Relaxed structures from a DFT study of Ga on As's site at the Ga core of the 30° Shockley partial in GaAs (F-43m)

They can include metastable forms and reference structures, such as a clean host or a free molecule. Learned potentials proposed many of the starting structures, and made any amorphous part.

The defect in the perfect supercell (As287Ga289), relaxed in r2SCAN:
576
Lattice="20.8284 -19.6372 0 20.8284 19.6372 0 0 0 16.0337" pbc="T T T"
As 20.834 -17.177 0.001
Ga 23.146 -16.363 0.001
As 16.2 -13.905 0.003
As 23.141 -13.909 0.001
Ga 18.514 -13.087 0.001
Ga 25.454 -13.093 0.001
As 11.571 -10.639 0.001
As 18.512 -10.633 0.001
As 25.448 -10.639 0.002
Ga 13.884 -9.819 0.001
Ga 20.826 -9.816 0.001
Ga 27.76 -9.823 0.003
As 13.884 -7.364 0
As 20.824 -7.361 0.001
As 27.752 -7.37 0.006
Ga 9.256 -6.547 0
Ga 16.198 -6.544 0
Ga 23.138 -6.545 0.001
Ga 30.059 -6.542 0.011
As 9.259 -4.092 -0.001
As 16.2 -4.089 0
As 23.145 -4.09 0
As 30.098 -4.093 0.028
Ga 32.463 -3.363 0.048
Ga 4.631 -3.274 -0.001
Ga 11.572 -3.273 0
Ga 18.514 -3.27 0
Ga 25.463 -3.277 0
As 32.418 -0.864 0.017
As 4.632 -0.819 0
As 11.573 -0.817 -0.001
As 18.516 -0.815 -0.001
As 25.464 -0.822 0.002
As 39.355 -0.807 0.002
Ga 0.009 0.005 0.003
Ga 6.945 -0.001 0
Ga 13.887 0.002 -0.001
Ga 20.831 0.002 0
Ga 27.782 -0.01 0.003
Ga 34.717 -0.001 -0.001
As 27.777 2.446 0.003
As 6.944 2.454 0
As 20.83 2.457 -0.001
As 34.718 2.457 0.006
Ga 9.258 3.272 0
Ga 23.146 3.273 0
Ga 30.095 3.257 0.001
Ga 37.032 3.277 0.003
As 9.254 5.727 -0.001
As 23.143 5.728 -0.001
As 30.089 5.716 0
Ga 11.569 6.547 -0.001
Ga 25.459 6.543 0
Ga 32.401 6.542 0.001
As 25.457 8.998 -0.001
Ga 27.771 9.815 0
As 27.771 12.27 -0.001
Ga 18.512 16.376 0.002
Ga 19.673 -16.362 2.005
As 19.67 -13.908 2.005
As 26.613 -13.91 2.004
Ga 15.043 -13.089 2.006
Ga 21.984 -13.091 2.005
As 15.041 -10.634 2.006
As 21.98 -10.636 2.006
As 28.924 -10.638 2.004
Ga 10.413 -9.821 2.005
Ga 17.355 -9.816 2.005
Ga 24.293 -9.819 2.006
Ga 31.235 -9.814 2.005
As 10.413 -7.366 2.004
As 17.354 -7.361 2.005
As 24.289 -7.365 2.007
As 31.239 -7.362 2.003
Ga 12.727 -6.546 2.004
Ga 19.668 -6.543 2.005
Ga 26.601 -6.548 2.009
Ga 33.555 -6.538 2.004
As 5.789 -4.093 2.003
As 12.729 -4.091 2.004
As 19.671 -4.088 2.004
As 26.604 -4.094 2.013
Ga 8.102 -3.274 2.004
Ga 15.043 -3.271 2.004
Ga 21.986 -3.271 2.004
Ga 28.92 -3.283 2.014
Ga 35.879 -3.275 2
As 1.165 -0.816 2.006
As 8.103 -0.819 2.004
As 15.044 -0.816 2.003
As 21.988 -0.816 2.005
As 28.938 -0.827 2.01
As 35.876 -0.817 2.006
Ga 3.477 0.001 2.005
Ga 10.416 0 2.004
Ga 17.358 0.004 2.003
Ga 24.304 -0.002 2.005
Ga 31.257 -0.012 2.007
Ga 38.188 0.003 2.004
As 31.249 2.447 2.009
As 3.475 2.455 2.005
As 10.415 2.455 2.004
As 17.358 2.46 2.001
As 24.303 2.453 2.005
As 38.189 2.457 2.006
Ga 5.787 3.273 2.005
Ga 12.729 3.274 2.002
Ga 19.673 3.277 2.002
Ga 26.619 3.268 2.005
Ga 33.56 3.274 2.008
As 12.727 5.731 2.002
As 19.671 5.732 2
As 26.616 5.723 2.005
As 33.557 5.729 2.007
Ga 8.098 6.546 2.004
Ga 21.986 6.548 2.002
Ga 28.931 6.539 2.004
Ga 15.036 6.559 1.992
As 15.032 9.022 1.986
As 21.984 9.002 2
As 28.929 8.995 2.004
Ga 17.348 9.835 1.993
Ga 24.299 9.818 2.003
As 17.339 12.29 1.983
As 24.299 12.272 2.002
Ga 19.66 13.1 1.995
Ga 26.614 13.089 2.004
As 19.678 15.553 2.002
Ga 21.992 16.367 2.003
As 33.564 -4.089 2.084
As 20.831 -17.181 4.009
Ga 23.144 -16.364 4.009
As 16.199 -13.908 4.01
As 23.142 -13.909 4.008
Ga 18.513 -13.09 4.009
Ga 25.455 -13.091 4.008
As 11.57 -10.637 4.01
As 18.51 -10.635 4.01
As 25.453 -10.637 4.008
Ga 13.884 -9.817 4.01
Ga 20.824 -9.817 4.009
Ga 27.767 -9.818 4.008
As 13.883 -7.363 4.009
As 20.822 -7.362 4.01
As 27.767 -7.365 4.009
Ga 9.256 -6.548 4.008
Ga 16.197 -6.543 4.009
Ga 23.135 -6.545 4.011
Ga 30.083 -6.547 4.008
As 9.259 -4.093 4.007
As 16.199 -4.088 4.008
As 23.136 -4.09 4.012
As 30.084 -4.093 4.018
As 37.039 -4.088 4.006
Ga 4.634 -3.274 4.007
Ga 11.572 -3.273 4.008
Ga 18.513 -3.269 4.008
Ga 25.449 -3.273 4.014
Ga 32.397 -3.271 4.048
As 4.633 -0.819 4.009
As 11.573 -0.818 4.008
As 18.515 -0.813 4.008
As 25.46 -0.819 4.012
As 32.404 -0.818 4.022
As 39.347 -0.816 4.008
Ga 0.004 0.001 4.008
Ga 6.946 -0.001 4.008
Ga 13.887 0.002 4.007
Ga 20.831 0.003 4.009
Ga 27.777 -0.005 4.011
Ga 34.72 -0.002 4.01
As 6.945 2.454 4.008
As 13.887 2.457 4.006
As 20.829 2.458 4.008
As 27.774 2.45 4.012
As 34.717 2.454 4.011
Ga 9.258 3.273 4.008
Ga 16.199 3.279 4.003
Ga 23.145 3.273 4.009
Ga 30.088 3.268 4.012
Ga 37.03 3.273 4.01
As 9.256 5.727 4.008
As 16.197 5.737 3.998
As 23.143 5.728 4.008
As 30.087 5.724 4.011
Ga 11.569 6.547 4.007
Ga 25.458 6.543 4.009
Ga 32.4 6.545 4.011
Ga 18.512 6.553 4.002
As 11.569 9 4.005
As 18.508 9.009 3.998
As 25.456 8.998 4.008
Ga 13.884 9.818 4.003
Ga 20.825 9.823 4.003
Ga 27.771 9.813 4.009
As 13.888 12.267 4.001
As 20.823 12.277 4
As 27.771 12.269 4.008
Ga 16.199 13.096 4.002
Ga 23.14 13.092 4.004
As 23.149 15.546 4.006
Ga 18.523 16.366 4.007
Ga 19.673 -16.364 6.013
As 19.67 -13.909 6.013
As 26.613 -13.91 6.012
Ga 15.042 -13.091 6.014
Ga 21.984 -13.091 6.013
As 15.04 -10.636 6.013
As 21.982 -10.636 6.013
As 28.926 -10.637 6.011
Ga 10.413 -9.82 6.014
Ga 17.354 -9.817 6.013
Ga 24.295 -9.819 6.012
As 10.413 -7.365 6.013
As 17.352 -7.362 6.013
As 24.295 -7.364 6.013
As 31.241 -7.367 6.01
Ga 33.557 -6.552 6.003
Ga 12.727 -6.545 6.013
Ga 19.665 -6.543 6.013
Ga 26.61 -6.548 6.013
As 5.79 -4.094 6.011
As 12.729 -4.09 6.013
As 19.667 -4.088 6.014
As 26.608 -4.093 6.016
As 33.569 -4.099 6.017
Ga 8.103 -3.275 6.012
Ga 15.043 -3.271 6.013
Ga 21.981 -3.27 6.015
Ga 28.922 -3.278 6.017
Ga 35.882 -3.272 6.009
As 1.162 -0.817 6.012
As 8.103 -0.82 6.012
As 15.044 -0.815 6.012
As 21.988 -0.816 6.015
As 28.933 -0.823 6.019
As 35.877 -0.818 6.014
Ga 3.475 0 6.012
Ga 10.416 -0.001 6.012
Ga 17.357 0.006 6.012
Ga 24.304 0 6.016
Ga 31.245 0.002 6.021
Ga 38.191 0 6.013
As 3.474 2.455 6.012
As 10.416 2.454 6.011
As 17.356 2.462 6.01
As 24.302 2.454 6.015
As 31.246 2.454 6.019
As 38.188 2.455 6.014
Ga 5.787 3.273 6.012
Ga 12.729 3.274 6.011
Ga 19.671 3.279 6.011
Ga 26.618 3.268 6.017
Ga 33.562 3.271 6.016
As 12.728 5.727 6.01
As 19.668 5.734 6.009
As 26.615 5.723 6.015
As 33.557 5.727 6.015
Ga 8.098 6.546 6.011
Ga 15.042 6.544 6.007
Ga 21.985 6.549 6.011
Ga 28.93 6.538 6.017
As 15.045 8.995 6.004
As 21.982 9.003 6.009
As 28.929 8.994 6.015
Ga 10.412 9.817 6.01
Ga 17.357 9.822 6.007
Ga 24.298 9.818 6.012
As 17.358 12.275 6.005
As 24.296 12.272 6.01
Ga 19.672 13.093 6.008
Ga 26.613 13.088 6.012
As 19.682 15.547 6.008
Ga 21.994 16.365 6.01
As 20.831 -17.181 8.017
Ga 23.144 -16.364 8.016
As 16.199 -13.909 8.017
As 23.142 -13.909 8.017
Ga 18.513 -13.091 8.017
Ga 25.455 -13.092 8.016
As 11.57 -10.638 8.018
As 18.51 -10.635 8.017
As 25.453 -10.637 8.016
Ga 13.883 -9.818 8.018
Ga 20.824 -9.817 8.016
Ga 27.767 -9.819 8.014
As 13.883 -7.363 8.017
As 20.822 -7.362 8.016
As 27.767 -7.366 8.016
Ga 30.084 -6.552 8.014
Ga 9.256 -6.548 8.017
Ga 16.197 -6.543 8.018
Ga 23.135 -6.545 8.015
As 9.259 -4.093 8.017
As 16.199 -4.088 8.018
As 23.139 -4.091 8.019
As 30.086 -4.097 8.018
As 37.044 -4.09 8.007
Ga 4.635 -3.274 8.015
Ga 11.572 -3.273 8.017
Ga 18.512 -3.269 8.019
Ga 25.454 -3.274 8.02
Ga 32.398 -3.275 7.986
As 4.633 -0.819 8.015
As 11.573 -0.818 8.016
As 18.515 -0.813 8.017
As 25.462 -0.82 8.022
As 32.409 -0.824 8.022
As 39.348 -0.817 8.017
Ga 0.004 0.001 8.016
Ga 6.946 -0.001 8.016
Ga 13.887 0.001 8.017
Ga 20.83 0.004 8.018
Ga 27.78 -0.008 8.026
Ga 34.724 -0.003 8.021
As 27.776 2.448 8.024
As 6.945 2.454 8.016
As 13.887 2.456 8.015
As 20.829 2.459 8.017
As 34.717 2.452 8.019
Ga 9.258 3.272 8.015
Ga 16.2 3.277 8.017
Ga 23.144 3.274 8.019
Ga 30.091 3.259 8.028
Ga 37.03 3.273 8.018
As 9.256 5.726 8.015
As 16.199 5.732 8.015
As 23.142 5.729 8.017
As 30.089 5.717 8.024
Ga 11.569 6.545 8.013
Ga 25.457 6.543 8.019
Ga 32.4 6.543 8.019
Ga 18.513 6.552 8.016
As 11.569 8.998 8.013
As 18.51 9.007 8.016
As 25.455 8.998 8.017
Ga 13.886 9.811 8.005
Ga 20.826 9.822 8.015
Ga 27.77 9.814 8.019
As 13.893 12.259 7.997
As 20.825 12.276 8.016
As 27.77 12.27 8.017
Ga 16.203 13.093 8.011
Ga 23.141 13.091 8.016
As 23.151 15.546 8.013
Ga 18.526 16.365 8.011
As 33.585 -4.111 9.943
Ga 19.674 -16.363 10.021
As 19.67 -13.908 10.021
As 26.613 -13.911 10.02
Ga 15.043 -13.091 10.021
Ga 21.983 -13.091 10.02
As 15.041 -10.636 10.021
As 21.98 -10.637 10.02
As 28.923 -10.64 10.018
Ga 10.413 -9.821 10.023
Ga 17.354 -9.816 10.021
Ga 24.293 -9.82 10.019
Ga 31.235 -9.819 10.014
As 10.413 -7.366 10.022
As 17.354 -7.362 10.021
As 24.288 -7.366 10.018
As 31.24 -7.367 10.018
Ga 26.6 -6.55 10.016
Ga 33.563 -6.562 9.994
Ga 12.726 -6.546 10.022
Ga 19.668 -6.543 10.021
As 5.788 -4.093 10.021
As 12.728 -4.091 10.022
As 19.67 -4.088 10.022
As 26.611 -4.097 10.023
Ga 8.102 -3.274 10.021
Ga 15.042 -3.271 10.022
Ga 21.986 -3.271 10.024
Ga 28.93 -3.287 10.024
Ga 35.897 -3.277 10.016
As 1.165 -0.816 10.019
As 8.102 -0.819 10.02
As 15.044 -0.816 10.021
As 21.988 -0.816 10.023
As 28.942 -0.832 10.033
As 35.879 -0.82 10.024
Ga 3.477 0.001 10.019
Ga 10.416 -0.001 10.02
Ga 17.358 0.004 10.022
Ga 24.304 -0.001 10.026
Ga 31.266 -0.036 10.044
Ga 38.191 0.002 10.022
As 31.254 2.431 10.035
As 3.475 2.455 10.02
As 10.415 2.454 10.02
As 17.357 2.46 10.021
As 24.302 2.453 10.024
As 38.189 2.457 10.021
Ga 5.787 3.272 10.02
Ga 12.729 3.273 10.019
Ga 19.672 3.277 10.021
Ga 26.618 3.268 10.028
Ga 33.561 3.27 10.024
As 12.727 5.728 10.018
As 19.67 5.732 10.02
As 26.615 5.723 10.024
As 33.557 5.726 10.023
Ga 8.098 6.544 10.018
Ga 21.985 6.548 10.021
Ga 28.931 6.538 10.027
Ga 15.04 6.551 10.021
As 15.038 9.008 10.018
As 21.983 9.003 10.02
As 28.928 8.994 10.023
Ga 17.352 9.831 10.021
Ga 24.299 9.818 10.021
As 17.345 12.286 10.027
As 24.299 12.273 10.021
Ga 19.665 13.098 10.021
Ga 26.613 13.089 10.021
As 19.685 15.551 10.014
Ga 21.996 16.366 10.017
As 20.834 -17.177 12.025
Ga 23.146 -16.363 12.024
As 16.199 -13.907 12.025
As 23.141 -13.909 12.024
Ga 18.514 -13.088 12.025
Ga 25.453 -13.094 12.023
As 11.57 -10.64 12.027
As 18.511 -10.634 12.025
As 25.447 -10.641 12.023
Ga 13.884 -9.819 12.026
Ga 20.825 -9.816 12.025
Ga 27.759 -9.826 12.02
As 13.884 -7.364 12.026
As 20.824 -7.361 12.025
As 27.746 -7.374 12.018
Ga 30.054 -6.556 12.013
Ga 9.256 -6.547 12.026
Ga 16.198 -6.544 12.026
Ga 23.139 -6.545 12.026
As 9.258 -4.092 12.025
As 16.199 -4.089 12.026
As 23.145 -4.09 12.028
As 30.105 -4.106 12.025
As 37.041 -4.06 12.035
Ga 32.472 -3.403 11.963
Ga 4.631 -3.274 12.025
Ga 11.572 -3.273 12.026
Ga 18.514 -3.27 12.026
Ga 25.463 -3.277 12.032
As 4.632 -0.819 12.025
As 11.573 -0.817 12.025
As 18.515 -0.815 12.026
As 25.464 -0.822 12.029
As 39.356 -0.808 12.024
Ga 0.009 0.005 12.022
Ga 6.945 -0.001 12.024
Ga 13.886 0.002 12.025
Ga 20.831 0.002 12.027
Ga 27.782 -0.011 12.036
Ga 34.726 -0.004 12.035
As 27.778 2.445 12.03
As 6.943 2.453 12.024
As 13.886 2.458 12.024
As 20.83 2.457 12.025
As 34.717 2.454 12.026
Ga 9.257 3.271 12.023
Ga 16.199 3.279 12.025
Ga 23.145 3.273 12.027
Ga 30.095 3.255 12.035
Ga 37.032 3.275 12.026
As 9.254 5.725 12.024
As 16.198 5.736 12.025
As 23.143 5.728 12.025
As 30.09 5.715 12.03
Ga 11.568 6.544 12.021
Ga 25.458 6.543 12.027
Ga 32.401 6.541 12.028
Ga 18.513 6.554 12.024
As 11.562 9 12.021
As 18.51 9.008 12.024
As 25.456 8.998 12.025
Ga 13.871 9.831 12.02
Ga 20.825 9.824 12.024
Ga 27.771 9.815 12.027
As 13.862 12.298 12.029
As 20.824 12.278 12.024
As 27.771 12.27 12.025
Ga 16.181 13.126 12.031
Ga 23.14 13.093 12.024
As 23.145 15.547 12.025
Ga 18.523 16.374 12.013
As 32.435 -0.896 12.054
Ga 19.689 -16.342 14.03
As 19.679 -13.893 14.03
As 26.603 -13.92 14.029
Ga 15.043 -13.092 14.031
Ga 21.99 -13.082 14.03
As 28.898 -10.66 14.028
As 15.041 -10.637 14.03
As 21.984 -10.63 14.03
Ga 10.414 -9.821 14.03
Ga 17.355 -9.817 14.03
Ga 24.297 -9.815 14.029
As 10.414 -7.366 14.03
As 17.354 -7.362 14.03
As 24.295 -7.362 14.03
As 31.157 -7.418 14.027
Ga 12.727 -6.546 14.03
Ga 19.668 -6.544 14.03
Ga 26.609 -6.546 14.031
Ga 33.402 -6.532 13.978
As 5.788 -4.092 14.029
As 12.729 -4.091 14.029
As 19.671 -4.089 14.03
As 26.631 -4.093 14.033
Ga 8.102 -3.274 14.029
Ga 15.043 -3.271 14.03
Ga 21.986 -3.272 14.031
Ga 28.959 -3.289 14.043
Ga 35.825 -3.179 14.006
As 1.16 -0.817 14.029
As 8.102 -0.819 14.029
As 15.044 -0.816 14.029
As 21.989 -0.817 14.031
As 28.944 -0.832 14.036
As 35.931 -0.747 14.035
Ga 3.473 -0.002 14.029
Ga 10.416 0.001 14.029
Ga 17.358 0.004 14.029
Ga 24.305 -0.002 14.032
Ga 31.271 -0.044 14.045
Ga 38.227 0.047 14.03
As 31.256 2.424 14.034
As 3.47 2.452 14.029
As 10.415 2.456 14.029
As 17.358 2.46 14.028
As 24.303 2.453 14.031
As 38.208 2.491 14.031
Ga 5.783 3.266 14.029
Ga 12.728 3.275 14.028
Ga 19.672 3.277 14.029
Ga 26.619 3.267 14.033
Ga 33.562 3.266 14.033
As 12.726 5.732 14.027
As 19.67 5.732 14.028
As 26.616 5.723 14.031
As 33.558 5.723 14.031
Ga 8.086 6.529 14.028
Ga 21.986 6.548 14.029
Ga 28.931 6.538 14.032
Ga 15.037 6.558 14.027
As 15.034 9.02 14.024
As 21.984 9.003 14.028
As 28.929 8.994 14.03
Ga 10.38 9.775 14.025
Ga 17.351 9.835 14.025
Ga 24.299 9.819 14.029
As 17.346 12.288 14.024
As 24.298 12.273 14.028
Ga 19.663 13.102 14.026
Ga 26.613 13.09 14.029
As 19.669 15.555 14.027
Ga 21.984 16.366 14.028
Ga 33.593 -4.05 14.069
As 37.023 -4.054 16.007
As 13.886 2.458 16.032
Ga 16.199 3.279 16.031
As 16.198 5.737 16.028
Ga 18.513 6.554 16.03
As 11.561 9.005 16.031
As 18.509 9.009 16.027
Ga 20.825 9.824 16.03
Ga 13.864 9.854 16.014
As 13.845 12.335 15.987
As 20.824 12.278 16.029
Ga 16.174 13.132 16.011
Ga 23.14 13.093 16.032
As 23.145 15.547 16.031
